Relaxed structures: GaP/Al0.4375Ga0.5625As0.125P0.875 on Al0.5Ga0.5P(001)

Each layer is strained to the substrate's lattice, and an alloy is one quasirandom cell.

Bulk Al0.4375Ga0.5625As0.125P0.875, strained in its (001) plane (7 Al, 2 As, 9 Ga and 14 P atoms), relaxed in r2SCAN+rVV10:
32
Lattice="7.7061 0 0 0 7.7061 0 0 0 10.9945" pbc="T T T"
Ga 7.664 3.858 0.644
Ga 3.897 3.897 0.682
Al 3.857 7.664 0.725
Al 7.7 7.704 0.686
As 1.92 3.858 2.072
P 5.788 3.858 2.07
P 1.917 7.701 2.071
P 5.787 7.698 2.077
Al 5.779 1.926 3.441
Ga 5.787 5.774 3.446
Al 1.926 1.886 3.477
Al 1.921 5.819 3.48
P 3.861 1.922 4.826
P 7.697 1.925 4.826
P 3.863 5.784 4.821
P 7.698 5.786 4.821
Ga 3.856 3.856 6.188
Ga 7.704 3.867 6.18
Ga 3.866 7.703 6.197
Al 7.7 7.7 6.187
P 1.921 3.861 7.545
P 5.785 3.862 7.548
P 1.923 7.695 7.548
P 5.788 7.697 7.55
Al 1.885 1.928 8.893
Ga 5.816 1.923 8.885
Ga 1.926 5.774 8.93
Ga 5.779 5.783 8.923
As 3.856 1.917 10.296
P 7.697 1.919 10.293
P 3.86 5.789 10.293
P 7.699 5.788 10.291

A superlattice of the two layers (12 Al, 3 As, 36 Ga and 45 P atoms), relaxed in r2SCAN:
96
Lattice="7.706 0 0 0 7.706 0 0 0 32.7574" pbc="T T T"
Ga 7.693 0.003 0.687
Ga 7.705 3.848 0.673
Ga 3.856 3.852 0.665
Ga 3.867 7.705 0.679
P 1.929 0 2.025
P 5.778 0.001 2.048
P 1.929 3.852 2.024
P 5.778 3.851 2.029
Ga 1.929 1.926 3.383
Ga 5.778 1.93 3.393
Ga 1.927 5.779 3.382
Ga 5.779 5.775 3.39
P 0.003 1.927 4.741
P 3.851 1.928 4.745
P 0.002 5.778 4.741
P 3.852 5.778 4.742
Ga 0.001 0 6.096
Ga 0.002 3.853 6.098
Ga 3.852 3.853 6.1
Ga 3.853 7.705 6.098
P 1.926 0 7.454
P 5.78 0 7.454
P 1.926 3.853 7.454
P 5.78 3.853 7.454
Ga 1.927 1.927 8.809
Ga 5.78 1.927 8.811
Ga 1.926 5.779 8.81
Ga 5.78 5.78 8.812
P 0.002 1.928 10.166
P 3.852 1.928 10.166
P 0.002 5.779 10.167
P 3.851 5.779 10.166
Ga 0.005 0.001 11.52
Ga 3.849 0 11.52
Ga 0.001 3.853 11.525
Ga 3.852 3.854 11.525
P 1.927 0.002 12.885
P 5.78 0.001 12.864
P 1.927 3.853 12.884
P 5.78 3.854 12.88
Ga 1.929 1.93 14.245
Ga 5.778 1.92 14.226
Ga 1.925 5.778 14.241
Ga 5.78 5.789 14.225
P 3.863 1.919 15.595
P 7.696 1.918 15.595
P 3.861 5.793 15.592
P 7.697 5.791 15.595
Ga 3.896 3.858 16.93
Ga 7.665 3.855 16.932
Al 3.856 0.002 16.974
Al 7.701 0.001 16.976
P 1.928 0.004 18.339
P 5.777 0.003 18.343
P 5.777 3.85 18.337
As 1.93 3.851 18.34
Al 5.778 1.927 19.715
Al 1.929 5.82 19.737
Ga 5.774 5.776 19.703
Al 1.927 1.887 19.75
P 3.861 1.922 21.097
P 7.697 1.924 21.093
P 3.86 5.785 21.09
P 7.696 5.787 21.071
Ga 7.703 3.87 22.439
Al 7.7 7.696 22.446
Ga 3.855 3.857 22.454
Ga 3.864 7.702 22.464
P 1.918 3.862 23.808
P 5.786 3.862 23.811
P 1.919 7.694 23.81
P 5.789 7.695 23.813
Ga 5.816 1.922 25.148
Al 1.883 1.928 25.154
Ga 1.925 5.774 25.192
Ga 5.78 5.782 25.185
As 3.855 1.916 26.557
P 7.698 1.919 26.554
P 3.859 5.788 26.554
P 7.699 5.787 26.552
Ga 3.895 3.897 27.939
Ga 7.665 3.858 27.9
Al 7.701 7.703 27.937
Al 3.857 7.661 27.979
As 1.916 3.859 29.33
P 5.789 3.859 29.324
P 1.916 7.698 29.321
P 5.79 7.695 29.326
Al 1.926 1.881 30.724
Al 5.781 1.923 30.686
Al 1.917 5.822 30.736
Ga 5.793 5.776 30.703
P 3.863 1.919 32.064
P 7.696 1.919 32.067
P 3.863 5.785 32.067
P 7.699 5.785 32.087
